Relaxed structures from a DFT study of Te on Si's site at the double Shockley stacking fault (6,2) on (0001) in SiC (P63mc); 4H polytype

They can include metastable forms, forms that only their symmetry keeps from distorting, and reference structures, such as a clean host or a free molecule. Many lattices were held, and may come from another functional. Learned potentials proposed many of the starting structures, and made any amorphous part.

A periodic cell with the fault and a point defect at one site (144 C, 143 Si and 1 Te atoms), relaxed in r2SCAN:
288
Lattice="9.2277 -5.3276 0 0 10.6552 0 -1.538 0.8879 30.1994" pbc="T T T"
Si 4.622 -2.666 0
Si 7.687 -2.659 0.006
Si 6.16 -0.002 0
Si 4.618 2.668 0.006
Si 7.683 2.662 0
Si 0 5.339 0
Si 3.077 5.339 0
Si 6.145 5.326 0
Si 1.539 7.99 0.006
C 7.7 -2.667 1.902
C 3.336 -0.148 1.885
C 6.195 -0.01 1.889
C 7.659 2.636 1.889
C 4.605 2.661 1.902
C 1.538 2.967 1.885
C 8.97 5.18 1.885
C 6.111 5.318 1.889
C -0.011 5.373 1.889
C 3.088 5.373 1.889
C 1.539 8.004 1.902
C 4.647 7.963 1.889
Te 1.539 0.891 2.165
Si 6.156 -1.776 2.526
Si 4.699 0.883 2.547
Si 7.691 0.891 2.52
Si -0.035 3.631 2.548
Si 3.113 3.631 2.548
Si 6.149 3.552 2.526
Si 1.538 6.222 2.526
Si 4.615 6.218 2.52
Si 7.607 6.211 2.547
Si -0.047 8.812 2.547
Si 3.125 8.812 2.547
C 7.678 -4.433 4.429
C 6.15 -1.772 4.423
C 1.539 0.89 4.429
C 4.627 0.894 4.429
C 7.691 0.89 4.421
C -0.009 3.563 4.429
C 3.086 3.563 4.429
C 6.155 3.556 4.423
C 1.539 6.215 4.423
C 4.615 6.218 4.421
C -0.002 8.869 4.429
C 3.08 8.869 4.429
Si 3.087 -0.004 5.035
Si 1.539 2.679 5.035
Si -0.01 10.652 5.035
Si 4.62 -2.666 5.053
Si 7.685 -2.658 5.053
Si 6.159 0.001 5.053
Si 4.621 2.67 5.053
Si 7.686 2.662 5.053
Si -0.001 5.336 5.053
Si 3.079 5.336 5.053
Si 6.147 5.328 5.053
Si 1.539 7.987 5.053
C 4.616 -2.662 6.937
C 7.689 -2.66 6.936
C 0 0.003 6.925
C 3.077 0.003 6.925
C 6.154 0.002 6.937
C 1.538 2.667 6.925
C 4.615 2.668 6.936
C 7.689 2.665 6.937
C 0 5.333 6.937
C 3.077 5.333 6.937
C 6.15 5.33 6.937
C 1.538 7.993 6.937
Si 6.153 -3.549 7.569
Si 1.538 -0.885 7.561
Si 4.615 -0.885 7.565
Si 7.691 -0.885 7.569
Si 0.001 1.779 7.56
Si 3.076 1.779 7.56
Si 6.152 1.778 7.569
Si 1.538 4.443 7.565
Si 4.614 4.443 7.569
Si 7.69 4.442 7.565
Si 0 7.107 7.569
Si 3.077 7.107 7.569
C 6.152 -3.549 9.459
C 1.538 -0.885 9.453
C 4.613 -0.885 9.456
C 7.69 -0.885 9.459
C 0.001 1.778 9.453
C 3.075 1.778 9.453
C 6.152 1.778 9.459
C 1.538 4.442 9.457
C 4.614 4.442 9.459
C 7.69 4.443 9.456
C 0 7.106 9.459
C 3.076 7.106 9.459
Si 4.614 -2.661 10.083
Si 7.691 -2.662 10.082
Si 0.001 0.003 10.081
Si 3.076 0.003 10.081
Si 6.152 0.002 10.083
Si 1.538 2.666 10.08
Si 4.613 2.666 10.082
Si 7.69 2.667 10.083
Si 0 5.33 10.083
Si 3.076 5.33 10.083
Si 6.152 5.33 10.083
Si 1.538 7.995 10.082
C 4.615 -2.661 11.968
C 7.691 -2.662 11.968
C 0.001 0.003 11.967
C 3.076 0.003 11.967
C 6.152 0.002 11.968
C 1.538 2.666 11.967
C 4.614 2.666 11.968
C 7.69 2.666 11.968
C 0.001 5.33 11.969
C 3.076 5.33 11.969
C 6.152 5.33 11.968
C 1.538 7.995 11.968
Si 7.691 -4.438 12.595
Si 3.076 -1.773 12.595
Si 6.153 -1.774 12.595
Si 1.538 0.89 12.594
Si 4.614 0.89 12.595
Si 7.69 0.89 12.595
Si 0.001 3.554 12.595
Si 3.076 3.554 12.595
Si 6.152 3.554 12.595
Si 1.538 6.218 12.595
Si 4.614 6.218 12.595
Si 0 8.882 12.595
C 7.69 -4.438 14.481
C 3.076 -1.774 14.481
C 6.152 -1.774 14.481
C 1.538 0.89 14.481
C 4.614 0.89 14.481
C 7.69 0.89 14.481
C 0.001 3.554 14.481
C 3.076 3.554 14.481
C 6.152 3.554 14.481
C 1.538 6.218 14.481
C 4.614 6.218 14.481
C 0 8.882 14.481
Si 6.152 -3.55 15.108
Si 1.538 -0.886 15.108
Si 4.614 -0.886 15.108
Si 7.69 -0.886 15.108
Si 0 1.778 15.108
Si 3.076 1.778 15.108
Si 6.152 1.778 15.108
Si 1.538 4.442 15.108
Si 4.614 4.442 15.108
Si 7.69 4.442 15.108
Si 0 7.106 15.108
Si 3.076 7.106 15.108
C 6.152 -3.55 16.994
C 1.538 -0.886 16.994
C 4.614 -0.886 16.994
C 7.69 -0.886 16.994
C 0 1.778 16.994
C 3.076 1.778 16.994
C 6.152 1.778 16.994
C 1.538 4.442 16.994
C 4.614 4.442 16.994
C 7.69 4.442 16.994
C 0 7.106 16.994
C 3.076 7.106 16.994
Si 4.614 -2.662 17.621
Si 7.69 -2.662 17.621
Si 0 0.002 17.621
Si 3.076 0.002 17.621
Si 6.152 0.002 17.621
Si 1.538 2.666 17.621
Si 4.614 2.666 17.621
Si 7.69 2.666 17.621
Si 0 5.33 17.621
Si 3.076 5.33 17.621
Si 6.152 5.33 17.621
Si 1.538 7.994 17.621
C 4.613 -2.661 19.507
C 7.689 -2.661 19.507
C -0.001 0.003 19.507
C 3.075 0.003 19.506
C 6.151 0.002 19.506
C 1.537 2.666 19.507
C 4.613 2.666 19.507
C 7.689 2.666 19.507
C -0.001 5.33 19.506
C 3.075 5.33 19.507
C 6.151 5.33 19.506
C 1.537 7.994 19.507
Si 7.689 -4.437 20.133
Si 3.075 -1.773 20.133
Si 6.151 -1.773 20.133
Si 1.537 0.891 20.134
Si 4.613 0.891 20.133
Si 7.689 0.89 20.133
Si -0.001 3.554 20.134
Si 3.075 3.554 20.133
Si 6.151 3.555 20.133
Si 1.537 6.218 20.133
Si 4.613 6.218 20.133
Si -0.001 8.882 20.133
C 7.689 -4.436 22.019
C 3.074 -1.772 22.018
C 6.151 -1.773 22.019
C 1.536 0.891 22.019
C 4.612 0.891 22.018
C 7.689 0.891 22.018
C -0.001 3.554 22.019
C 3.075 3.555 22.019
C 6.151 3.555 22.018
C 1.537 6.218 22.018
C 4.613 6.219 22.018
C -0.001 8.883 22.019
Si 4.613 -0.885 22.649
Si 6.151 1.779 22.648
Si 4.613 4.443 22.649
Si -0.001 7.106 22.649
Si 3.075 7.107 22.648
Si 6.151 -3.549 22.651
Si 1.537 -0.884 22.651
Si 7.689 -0.885 22.651
Si -0.001 1.779 22.652
Si 3.075 1.779 22.651
Si 1.536 4.443 22.651
Si 7.689 4.443 22.651
C 6.151 -3.549 24.543
C 1.537 -0.884 24.543
C 4.613 -0.885 24.54
C 7.69 -0.885 24.543
C -0.001 1.779 24.546
C 3.075 1.778 24.543
C 6.151 1.779 24.538
C 1.537 4.443 24.543
C 4.613 4.443 24.54
C 7.689 4.443 24.543
C -0.001 7.106 24.54
C 3.075 7.107 24.538
Si 7.689 -4.437 25.171
Si 3.076 -1.774 25.164
Si 6.151 -1.773 25.165
Si 1.537 0.891 25.171
Si 4.615 0.891 25.164
Si 7.688 0.892 25.164
Si -0.001 3.555 25.171
Si 3.076 3.555 25.165
Si 6.151 3.553 25.164
Si 1.538 6.22 25.164
Si 4.612 6.219 25.164
Si -0.001 8.882 25.165
C 3.078 -1.776 27.048
C 6.151 -1.773 27.049
C 4.617 0.891 27.048
C 7.688 0.893 27.049
C 3.077 3.555 27.05
C 6.15 3.552 27.048
C 1.54 6.221 27.049
C 4.611 6.218 27.048
C 0 8.881 27.049
C 7.688 -4.438 27.06
C 1.539 0.89 27.06
C 0 3.556 27.06
Si 4.615 -2.663 27.683
Si 7.685 -2.658 27.69
Si 3.084 -0.002 27.68
Si 6.154 0.002 27.683
Si 1.543 2.669 27.69
Si 4.613 2.665 27.683
Si 7.689 2.669 27.683
Si 0 5.34 27.68
Si 3.074 5.33 27.683
Si 6.144 5.326 27.68
Si 1.539 7.996 27.683
Si 0 10.653 27.69
C 4.618 -2.666 29.578
C 7.678 -2.654 29.586
C 3.093 -0.007 29.563
C 6.158 0.002 29.577
C 1.551 2.674 29.586
C 4.611 2.662 29.578
C 7.688 2.671 29.578
C 0.001 5.349 29.563
C 3.071 5.33 29.578
C 6.136 5.32 29.563
C 1.541 7.999 29.578
C 0.001 10.643 29.586
Si 1.551 0.883 30.187
Si 0 3.569 30.188
Si 7.678 6.211 30.187

A periodic cell with the fault and a point defect at one site (144 C, 143 Si and 1 Te atoms), relaxed in r2SCAN:
288
Lattice="9.2277 -5.3276 0 0 10.6552 0 -1.538 0.8879 30.1994" pbc="T T T"
Si 7.69 -2.676 -0.001
Si 7.685 2.645 -0.003
Si 4.615 2.652 -0.001
Si 0.005 5.315 0.003
Si 3.072 5.315 0.003
Si 4.621 7.972 -0.003
C 3.345 -0.054 1.737
C 8.959 5.275 1.737
C 7.685 -2.662 1.892
C 6.204 -0.013 1.889
C 7.682 2.642 1.889
C 1.538 2.662 1.885
C 4.62 2.666 1.891
C 0.014 5.314 1.893
C 3.064 5.314 1.893
C 6.1 5.314 1.889
C 1.539 7.983 1.872
C 4.623 7.97 1.89
Si 6.153 -1.779 2.523
Si 4.704 0.902 2.505
Si 7.713 0.877 2.522
Si -0.001 3.54 2.533
Si 3.078 3.541 2.533
Si 6.152 3.549 2.523
Si 1.539 6.211 2.515
Si 4.591 6.205 2.523
Si 7.6 6.229 2.505
Si -0.004 8.874 2.518
Si 3.081 8.873 2.518
Te 1.538 0.523 2.627
C 7.685 -4.43 4.414
C 3.084 -1.75 4.422
C 6.154 -1.766 4.421
C 4.616 0.898 4.414
C 7.693 0.9 4.422
C 0 3.566 4.433
C 3.074 3.566 4.432
C 6.148 3.561 4.421
C 1.537 6.233 4.416
C 4.609 6.228 4.422
C -0.01 8.905 4.423
C 1.537 0.957 4.683
Si 6.157 0.009 5.048
Si 0 5.348 5.05
Si 3.074 5.348 5.05
Si 6.144 5.336 5.048
Si 1.537 8.014 5.039
Si 4.618 -2.651 5.05
Si 7.689 -2.652 5.051
Si 3.11 0.006 5.119
Si 1.537 2.739 5.121
Si 4.613 2.675 5.051
Si 7.684 2.676 5.05
Si -0.036 10.662 5.12
C 7.689 -2.651 6.94
C 4.616 -2.649 6.941
C 6.152 0.013 6.938
C 4.611 2.677 6.94
C 7.684 2.678 6.941
C 0 5.347 6.94
C 3.072 5.347 6.94
C 6.148 5.34 6.938
C 1.536 8.011 6.933
C -0.017 0.012 6.982
C 3.089 0.012 6.982
C 1.536 2.708 6.992
Si 6.151 -3.54 7.573
Si 1.536 -0.877 7.586
Si 4.625 -0.88 7.59
Si 7.691 -0.872 7.571
Si -0.004 1.799 7.591
Si 3.076 1.799 7.592
Si 6.149 1.788 7.573
Si 7.675 4.448 7.59
Si 1.536 4.474 7.598
Si 4.609 4.455 7.571
Si -0.003 7.122 7.57
Si 3.075 7.122 7.57
C 6.15 -3.54 9.465
C 1.535 -0.875 9.473
C 4.617 -0.878 9.475
C 7.689 -0.875 9.465
C -0.004 1.791 9.477
C 3.074 1.791 9.477
C 6.148 1.787 9.465
C 1.535 4.464 9.482
C 4.609 4.453 9.465
C 7.681 4.45 9.475
C -0.003 7.119 9.464
C 3.074 7.119 9.464
Si 4.613 -2.653 10.093
Si 7.686 -2.65 10.094
Si -0.005 0.012 10.095
Si 3.075 0.012 10.095
Si 6.152 0.012 10.094
Si 1.535 2.681 10.097
Si 4.612 2.677 10.094
Si 7.685 2.675 10.093
Si -0.004 5.345 10.095
Si 3.075 5.345 10.095
Si 6.146 5.34 10.094
Si 1.535 8.003 10.092
C 4.612 -2.655 11.977
C 7.686 -2.653 11.977
C -0.003 0.01 11.978
C 3.074 0.01 11.978
C 6.15 0.011 11.978
C 1.536 2.675 11.98
C 4.613 2.675 11.978
C 7.687 2.673 11.977
C -0.004 5.34 11.979
C 3.075 5.34 11.979
C 6.148 5.338 11.978
C 1.536 8.001 11.976
Si 7.687 -4.43 12.603
Si 3.074 -1.767 12.603
Si 6.149 -1.766 12.603
Si 1.536 0.898 12.603
Si 4.612 0.898 12.603
Si 7.687 0.898 12.605
Si -0.003 3.563 12.603
Si 3.074 3.563 12.603
Si 6.15 3.562 12.603
Si 1.536 6.225 12.603
Si 4.612 6.225 12.605
Si -0.002 8.888 12.603
C 7.688 -4.433 14.488
C 3.074 -1.77 14.488
C 6.15 -1.77 14.488
C 1.536 0.894 14.488
C 4.612 0.894 14.488
C 7.688 0.894 14.489
C -0.002 3.558 14.488
C 3.074 3.558 14.488
C 6.15 3.558 14.488
C 1.536 6.222 14.488
C 4.613 6.222 14.489
C -0.002 8.885 14.487
Si 6.15 -3.546 15.114
Si 1.536 -0.883 15.113
Si 4.612 -0.882 15.113
Si 7.688 -0.882 15.113
Si -0.002 1.782 15.113
Si 3.074 1.782 15.113
Si 6.15 1.782 15.113
Si 1.536 4.445 15.113
Si 4.612 4.445 15.113
Si 7.688 4.445 15.113
Si -0.002 7.109 15.113
Si 3.074 7.109 15.113
C 6.151 -3.549 16.998
C 1.537 -0.886 16.997
C 4.612 -0.886 16.997
C 7.688 -0.886 16.997
C -0.001 1.778 16.997
C 3.075 1.778 16.997
C 6.15 1.778 16.997
C 1.537 4.442 16.997
C 4.613 4.442 16.997
C 7.689 4.442 16.997
C -0.001 7.106 16.997
C 3.074 7.106 16.997
Si 4.612 -2.662 17.622
Si 7.689 -2.662 17.622
Si -0.001 0.002 17.622
Si 3.074 0.002 17.622
Si 6.15 0.002 17.622
Si 1.536 2.665 17.622
Si 4.612 2.666 17.622
Si 7.688 2.666 17.622
Si -0.001 5.329 17.622
Si 3.074 5.329 17.622
Si 6.151 5.329 17.622
Si 1.536 7.993 17.622
C 7.688 -2.665 19.507
C 3.074 -0.001 19.506
C 6.15 -0.001 19.506
C 1.536 2.663 19.506
C 4.612 2.663 19.506
C 7.688 2.663 19.506
C -0.002 5.326 19.506
C 3.074 5.327 19.506
C 6.151 5.327 19.506
C 1.536 7.99 19.506
C 4.612 7.991 19.506
C -0.001 10.654 19.507
Si 6.15 -1.777 20.131
Si 1.536 0.886 20.131
Si 4.612 0.887 20.131
Si 7.689 0.886 20.13
Si -0.001 3.55 20.131
Si 3.074 3.55 20.131
Si 6.151 3.55 20.131
Si 1.536 6.214 20.13
Si 4.612 6.214 20.131
Si 7.688 6.214 20.131
Si -0.002 8.878 20.131
Si 3.074 8.878 20.131
C 6.151 -1.78 22.014
C 1.537 0.884 22.015
C 4.612 0.884 22.014
C 7.689 0.883 22.014
C -0.001 3.547 22.015
C 3.075 3.547 22.014
C 6.151 3.547 22.014
C 1.536 6.211 22.014
C 4.613 6.211 22.014
C 7.688 6.211 22.015
C -0.001 8.875 22.015
C 3.074 8.875 22.014
Si 4.612 -0.893 22.644
Si 7.688 -0.893 22.645
Si -0.001 1.771 22.645
Si 3.075 1.771 22.645
Si 6.152 1.77 22.642
Si 1.537 4.435 22.645
Si 4.613 4.435 22.643
Si 7.689 4.435 22.645
Si -0.001 7.098 22.645
Si 3.074 7.097 22.642
Si 6.151 7.099 22.645
Si 1.536 9.762 22.645
C 4.613 -0.897 24.533
C 7.689 -0.896 24.535
C 0 1.768 24.535
C 3.077 1.768 24.534
C 6.154 1.765 24.53
C 1.539 4.432 24.535
C 4.615 4.431 24.532
C 7.69 4.431 24.535
C 0 7.095 24.536
C 3.074 7.093 24.53
C 6.151 7.096 24.535
C 1.538 9.758 24.535
Si 6.151 -1.784 25.157
Si 1.539 0.879 25.158
Si 4.617 0.879 25.154
Si 7.691 0.879 25.16
Si 0 3.544 25.156
Si 3.078 3.544 25.157
Si 6.152 3.538 25.153
Si 1.538 6.206 25.16
Si 4.611 6.207 25.154
Si 7.689 6.207 25.158
Si 0 8.87 25.16
Si 3.076 8.866 25.153
C 6.151 -1.786 27.041
C 1.543 0.875 27.043
C 4.621 0.876 27.036
C 7.692 0.876 27.046
C 0.001 3.542 27.038
C 3.079 3.542 27.041
C 6.151 3.531 27.034
C 1.537 6.204 27.046
C 4.608 6.204 27.035
C 7.686 6.203 27.043
C 0.001 8.867 27.047
C 3.078 8.859 27.034
Si 7.689 -2.67 27.666
Si 3.092 -0.024 27.654
Si 6.155 -0.011 27.677
Si 4.614 2.649 27.675
Si 1.54 2.657 27.666
Si 7.689 2.651 27.678
Si 0.001 5.315 27.679
Si 3.074 5.316 27.678
Si 6.137 5.304 27.654
Si 1.54 7.979 27.678
Si 4.616 7.976 27.675
Si 0.001 10.643 27.672
C 3.109 -0.037 29.529
C 6.121 5.291 29.528
C 7.686 -2.669 29.555
C 6.16 -0.012 29.57
C 4.611 2.645 29.57
C 1.543 2.659 29.555
C 7.689 2.651 29.571
C 0.001 5.31 29.575
C 3.07 5.315 29.571
C 1.541 7.979 29.571
C 4.619 7.973 29.57
C 0.001 10.653 29.572
Si 1.593 0.875 30.114
Si 7.637 6.203 30.113
Si 4.623 0.871 30.195
Si 0.001 3.528 30.191
Si 4.606 6.198 30.195
Si 0.001 8.868 30.193

A periodic cell with the fault and a point defect at one site (144 C, 143 Si and 1 Te atoms), relaxed in r2SCAN:
288
Lattice="9.2277 -5.3276 0 0 10.6552 0 -1.538 0.8879 30.1994" pbc="T T T"
Si 4.606 -2.653 0.001
Si 6.139 0.003 0.001
Si 4.605 2.67 -0.003
Si 1.528 7.997 -0.002
C 1.628 2.924 1.735
C 9.048 5.12 1.735
C 7.683 -2.66 1.871
C 4.61 -2.646 1.892
C 3.076 0 1.884
C 6.135 -0.004 1.891
C 7.653 2.625 1.887
C 4.62 2.667 1.89
C -0.014 5.346 1.888
C 6.13 5.331 1.888
C 3.091 5.379 1.887
C 1.538 7.985 1.89
Si 6.149 -1.774 2.513
Si 4.606 0.895 2.532
Si 7.67 0.873 2.521
Si -0.002 3.558 2.516
Si 3.134 3.623 2.503
Si 6.151 3.553 2.521
Si 1.537 6.217 2.521
Si 4.617 6.24 2.521
Si 7.684 6.215 2.516
Si -0.032 8.794 2.503
Si 3.066 8.883 2.532
Te 1.223 1.071 2.626
C 3.089 -1.782 4.431
C 6.167 -1.784 4.414
C 4.626 0.881 4.431
C 7.699 0.879 4.42
C 0.027 3.547 4.42
C 3.087 3.55 4.412
C 6.16 3.545 4.42
C 1.549 6.213 4.42
C 4.627 6.213 4.42
C 7.708 6.195 4.42
C 0.008 8.871 4.412
C 1.598 0.854 4.682
Si 4.632 -2.673 5.048
Si 7.71 -2.675 5.037
Si 6.169 -0.011 5.048
Si 4.625 2.659 5.049
Si 7.695 2.654 5.046
Si 0.014 5.325 5.048
Si 3.087 5.329 5.046
Si 6.161 5.318 5.048
Si 1.548 7.985 5.049
Si 3.142 -0.038 5.12
Si 1.562 2.691 5.118
Si -0.011 10.621 5.118
C 4.631 -2.671 6.939
C 7.707 -2.673 6.931
C 6.167 -0.01 6.939
C 4.624 2.657 6.938
C 7.699 2.656 6.937
C 0.014 5.324 6.939
C 3.088 5.324 6.937
C 6.162 5.318 6.939
C 1.549 7.986 6.938
C 3.114 -0.021 6.99
C 1.556 2.671 6.981
C 0.003 10.637 6.981
Si 6.167 -3.561 7.568
Si 4.643 -0.904 7.596
Si 7.706 -0.895 7.568
Si 0.009 1.771 7.584
Si 3.097 1.767 7.59
Si 6.163 1.766 7.57
Si 1.551 4.448 7.588
Si 4.624 4.434 7.571
Si 7.69 4.425 7.588
Si 0.01 7.099 7.571
Si 3.091 7.099 7.57
Si 1.557 9.754 7.59
C 6.164 -3.559 9.462
C 1.549 -0.895 9.475
C 4.634 -0.899 9.48
C 7.702 -0.894 9.462
C 0.01 1.771 9.471
C 3.088 1.77 9.475
C 6.161 1.769 9.463
C 1.549 4.441 9.473
C 4.622 4.435 9.464
C 7.694 4.431 9.473
C 0.009 7.1 9.464
C 3.087 7.1 9.463
Si 4.627 -2.672 10.094
Si 7.699 -2.668 10.09
Si 3.09 -0.008 10.095
Si 6.166 -0.006 10.094
Si 1.548 2.661 10.093
Si 4.625 2.66 10.092
Si 7.697 2.656 10.092
Si 0.009 5.325 10.091
Si 3.087 5.326 10.092
Si 6.159 5.322 10.091
Si 1.548 7.985 10.092
Si 0.008 10.648 10.093
C 7.695 -2.667 11.975
C 0.006 -0.004 11.976
C 3.084 -0.004 11.978
C 6.16 -0.002 11.977
C 1.544 2.661 11.976
C 4.621 2.661 11.976
C 7.696 2.659 11.976
C 0.006 5.325 11.976
C 3.083 5.325 11.976
C 6.157 5.325 11.976
C 1.545 7.987 11.976
C 4.621 7.986 11.977
Si 7.695 -4.442 12.601
Si 3.082 -1.78 12.602
Si 6.158 -1.779 12.602
Si 1.544 0.885 12.601
Si 4.621 0.885 12.602
Si 7.696 0.885 12.604
Si 0.005 3.549 12.601
Si 3.082 3.549 12.601
Si 6.158 3.549 12.602
Si 1.544 6.212 12.602
Si 4.62 6.212 12.604
Si 0.006 8.876 12.601
C 7.693 -4.441 14.485
C 3.079 -1.778 14.486
C 6.155 -1.777 14.486
C 1.541 0.886 14.485
C 4.618 0.887 14.486
C 7.693 0.886 14.487
C 0.003 3.55 14.485
C 3.079 3.55 14.485
C 6.155 3.55 14.486
C 1.541 6.214 14.486
C 4.617 6.214 14.487
C 0.003 8.877 14.485
Si 6.155 -3.553 15.111
Si 1.541 -0.889 15.111
Si 4.617 -0.889 15.111
Si 7.693 -0.889 15.111
Si 0.003 1.775 15.11
Si 3.079 1.775 15.111
Si 6.155 1.775 15.111
Si 1.541 4.438 15.111
Si 4.617 4.438 15.111
Si 7.693 4.438 15.111
Si 0.003 7.102 15.111
Si 3.079 7.102 15.111
C 6.153 -3.552 16.995
C 1.538 -0.888 16.995
C 4.614 -0.888 16.995
C 7.69 -0.888 16.995
C 0.001 1.776 16.995
C 3.076 1.776 16.995
C 6.152 1.776 16.996
C 1.539 4.44 16.995
C 4.615 4.439 16.995
C 7.69 4.44 16.995
C 0.001 7.103 16.995
C 3.077 7.104 16.996
Si 4.614 -2.663 17.62
Si 7.69 -2.664 17.62
Si 0 0 17.62
Si 3.076 0 17.62
Si 6.152 0 17.62
Si 1.538 2.664 17.62
Si 4.614 2.664 17.62
Si 7.69 2.664 17.62
Si 0 5.328 17.62
Si 3.076 5.328 17.62
Si 6.152 5.328 17.62
Si 1.538 7.992 17.62
C 4.611 -2.661 19.504
C 7.687 -2.662 19.505
C -0.003 0.002 19.504
C 3.073 0.002 19.504
C 6.149 0.002 19.504
C 1.535 2.666 19.505
C 4.611 2.666 19.504
C 7.687 2.666 19.504
C -0.003 5.33 19.504
C 3.073 5.33 19.504
C 6.149 5.33 19.504
C 1.535 7.994 19.504
Si 7.686 -4.437 20.13
Si 3.073 -1.773 20.129
Si 6.148 -1.773 20.13
Si 1.534 0.89 20.129
Si 4.61 0.89 20.129
Si 7.686 0.89 20.129
Si -0.003 3.554 20.13
Si 3.072 3.554 20.129
Si 6.148 3.554 20.129
Si 1.534 6.218 20.129
Si 4.611 6.218 20.129
Si -0.003 8.882 20.129
C 7.684 -4.436 22.013
C 3.07 -1.771 22.012
C 6.145 -1.772 22.013
C 1.532 0.892 22.014
C 4.607 0.891 22.012
C 7.683 0.892 22.012
C -0.006 3.556 22.013
C 3.07 3.556 22.013
C 6.146 3.556 22.012
C 1.532 6.22 22.012
C 4.608 6.22 22.012
C -0.006 8.884 22.013
Si 6.145 -3.547 22.643
Si 1.532 -0.884 22.643
Si 4.607 -0.884 22.644
Si 7.683 -0.884 22.643
Si -0.007 1.78 22.643
Si 3.07 1.78 22.643
Si 6.144 1.78 22.641
Si 1.532 4.444 22.643
Si 4.607 4.444 22.642
Si 7.683 4.444 22.643
Si -0.007 7.108 22.642
Si 3.069 7.109 22.641
C 6.143 -3.546 24.533
C 1.53 -0.883 24.533
C 4.605 -0.882 24.535
C 7.681 -0.882 24.533
C -0.008 1.781 24.534
C 3.068 1.782 24.533
C 6.141 1.781 24.528
C 1.53 4.446 24.533
C 4.606 4.446 24.531
C 7.681 4.444 24.533
C -0.009 7.109 24.531
C 3.067 7.112 24.528
Si 7.681 -4.435 25.156
Si 3.067 -1.77 25.158
Si 6.143 -1.77 25.159
Si 1.531 0.893 25.154
Si 4.605 0.893 25.158
Si 7.677 0.896 25.152
Si -0.008 3.558 25.156
Si 3.069 3.558 25.156
Si 6.142 3.554 25.153
Si 1.531 6.224 25.153
Si 4.601 6.223 25.152
Si -0.009 8.883 25.156
C 3.067 -1.768 27.044
C 6.141 -1.769 27.045
C 1.53 0.893 27.037
C 4.603 0.893 27.044
C 7.673 0.9 27.032
C -0.009 3.563 27.041
C 3.068 3.559 27.04
C 6.139 3.553 27.034
C 1.531 6.227 27.034
C 4.595 6.225 27.032
C 7.676 6.219 27.041
C -0.009 8.883 27.04
Si 7.68 -2.657 27.67
Si -0.006 0.003 27.664
Si 3.066 0.007 27.678
Si 6.142 0.008 27.676
Si 1.533 2.669 27.664
Si 4.603 2.668 27.676
Si 7.678 2.673 27.673
Si 3.062 5.335 27.673
Si 6.124 5.327 27.652
Si -0.013 5.353 27.652
Si 1.53 8 27.676
Si 4.603 7.997 27.676
C 6.105 5.318 29.526
C -0.015 5.374 29.527
C 7.689 -2.663 29.57
C 3.061 0.009 29.574
C 6.143 0.008 29.57
C 1.537 2.67 29.553
C 4.6 2.664 29.569
C 7.677 2.677 29.569
C 3.059 5.334 29.569
C 1.532 8.004 29.569
C 4.603 7.996 29.57
C -0.005 10.654 29.553
Si 0.017 3.605 30.111
Si 7.653 6.175 30.112
Si 6.143 -1.77 30.192
Si 1.518 0.9 30.189
Si 7.677 0.903 30.195
Si 6.133 3.553 30.193
Si 1.528 6.232 30.193
Si 4.595 6.22 30.195
